Relaxed structures from a DFT study of a vacancy of O in free-standing monolayer BiOCl

They can include metastable forms and reference structures, such as a clean host or a free molecule. Learned potentials proposed many of the starting structures, and made any amorphous part.

A slab (Bi50Cl50O49, charge -2), relaxed in rev-vdW-DF2:
149
Lattice="19.3842 0 0 0 19.3842 0 0 0 21" pbc="T T F"
Cl 15.291 19.276 7.536
Cl 11.598 11.598 7.644
Cl 0.053 15.42 7.594
Cl 15.411 15.395 7.609
Cl 11.562 15.465 7.626
Cl 19.37 19.357 7.621
Cl 7.738 0.024 7.667
Cl 3.852 0.156 7.664
Cl 0.06 3.887 7.745
Cl 3.86 3.852 7.693
Cl 7.772 3.88 7.656
Cl 11.65 3.882 7.664
Cl 15.468 3.952 7.701
Cl 0.035 7.761 7.708
Cl 3.889 7.771 7.692
Cl 7.762 7.757 7.656
Cl 11.643 7.751 7.661
Cl 15.535 7.751 7.713
Cl 0.015 11.606 7.689
Cl 3.882 11.643 7.672
Cl 7.735 11.636 7.651
Cl 15.522 11.577 7.666
Cl 3.88 15.544 7.678
Cl 7.717 15.534 7.658
Cl 11.577 19.379 7.65
Bi 13.544 17.395 9.028
Bi 17.386 17.368 9.026
Bi 17.583 1.801 9.15
Bi 9.746 1.94 9.075
Bi 13.664 1.935 9.074
Bi 2.109 2.028 9.098
Bi 5.888 1.968 9.119
Bi 9.737 5.82 9.086
Bi 13.641 5.793 9.101
Bi 5.848 5.853 9.123
Bi 1.943 9.709 9.132
Bi 5.818 9.713 9.093
Bi 9.701 9.69 9.078
Bi 13.595 9.661 9.1
Bi 17.466 9.651 9.13
Bi 13.548 13.525 9.071
Bi 17.446 13.536 9.095
Bi 1.918 13.608 9.102
Bi 5.788 13.596 9.091
Bi 9.67 13.558 9.072
Bi 9.682 17.447 9.073
Bi 1.836 17.501 9.121
Bi 5.787 17.469 9.114
Bi 17.541 5.726 9.22
Bi 1.939 5.852 9.197
O 17.087 19.202 10.145
O 19.321 17.358 10.229
O 11.66 1.93 10.347
O 11.582 13.527 10.347
O 15.486 13.516 10.335
O 13.493 15.419 10.335
O 9.669 15.503 10.342
O 15.388 17.287 10.334
O 11.611 17.426 10.348
O 13.57 19.351 10.311
O 5.814 0.031 10.395
O 9.703 -0.001 10.352
O 1.963 0.119 10.362
O 7.798 1.942 10.374
O 3.929 2.004 10.405
O 15.535 1.952 10.395
O 5.889 3.905 10.377
O 9.725 3.879 10.351
O 13.595 3.873 10.375
O 7.792 5.837 10.37
O 11.647 5.817 10.368
O 15.541 5.799 10.415
O 0.063 5.871 10.447
O 3.927 5.862 10.409
O 17.468 7.744 10.437
O 1.977 7.792 10.438
O 5.858 7.774 10.372
O 9.71 7.759 10.359
O 13.585 7.753 10.384
O 0.015 9.689 10.417
O 3.9 9.725 10.381
O 7.761 9.702 10.365
O 11.627 9.684 10.356
O 15.523 9.689 10.382
O 1.94 11.649 10.389
O 5.823 11.65 10.363
O 9.67 11.621 10.351
O 13.552 11.604 10.375
O 17.461 11.626 10.383
O 3.879 13.587 10.376
O 7.737 13.585 10.363
O 19.381 13.592 10.369
O 1.952 15.537 10.365
O 5.802 15.544 10.362
O 17.389 15.466 10.363
O 3.86 17.507 10.394
O 7.743 17.463 10.359
O 17.574 3.846 10.517
O 1.979 3.905 10.486
Bi 19.38 0.739 11.492
Bi 7.815 3.893 11.648
Bi 11.687 3.862 11.635
Bi 11.657 7.74 11.642
Bi 7.789 7.774 11.647
Bi 7.749 11.64 11.641
Bi 11.618 11.613 11.637
Bi 15.505 11.612 11.65
Bi 7.74 15.516 11.632
Bi 11.613 15.481 11.618
Bi 15.464 15.455 11.645
Bi 19.329 15.644 11.619
Bi 15.479 19.276 11.585
Bi 11.646 19.373 11.613
Bi 3.865 0.014 11.68
Bi 7.773 0.01 11.653
Bi 15.585 3.824 11.672
Bi 3.965 3.927 11.742
Bi 15.535 7.723 11.698
Bi 0.017 7.753 11.714
Bi 3.911 7.789 11.693
Bi 0.003 11.675 11.666
Bi 3.877 11.666 11.656
Bi 3.828 15.553 11.664
Bi 0.168 3.764 11.927
Cl 17.301 17.313 13.027
Cl 1.991 17.438 13.018
Cl 9.72 1.922 13.058
Cl 13.516 1.934 13.061
Cl 5.923 1.975 13.071
Cl 5.904 5.85 13.104
Cl 9.717 5.825 13.074
Cl 13.543 5.828 13.08
Cl 1.985 9.748 13.101
Cl 5.86 9.731 13.089
Cl 9.689 9.7 13.075
Cl 13.551 9.697 13.082
Cl 17.435 9.724 13.094
Cl 13.504 13.514 13.075
Cl 17.424 13.53 13.065
Cl 1.967 13.588 13.065
Cl 5.83 13.594 13.07
Cl 9.659 13.568 13.064
Cl 13.496 17.375 13.058
Cl 5.816 17.489 13.075
Cl 9.676 17.452 13.056
Cl 17.304 1.911 13.16
Cl 17.349 5.948 13.174
Cl 2.148 5.976 13.167
Cl 2.383 2.264 13.464
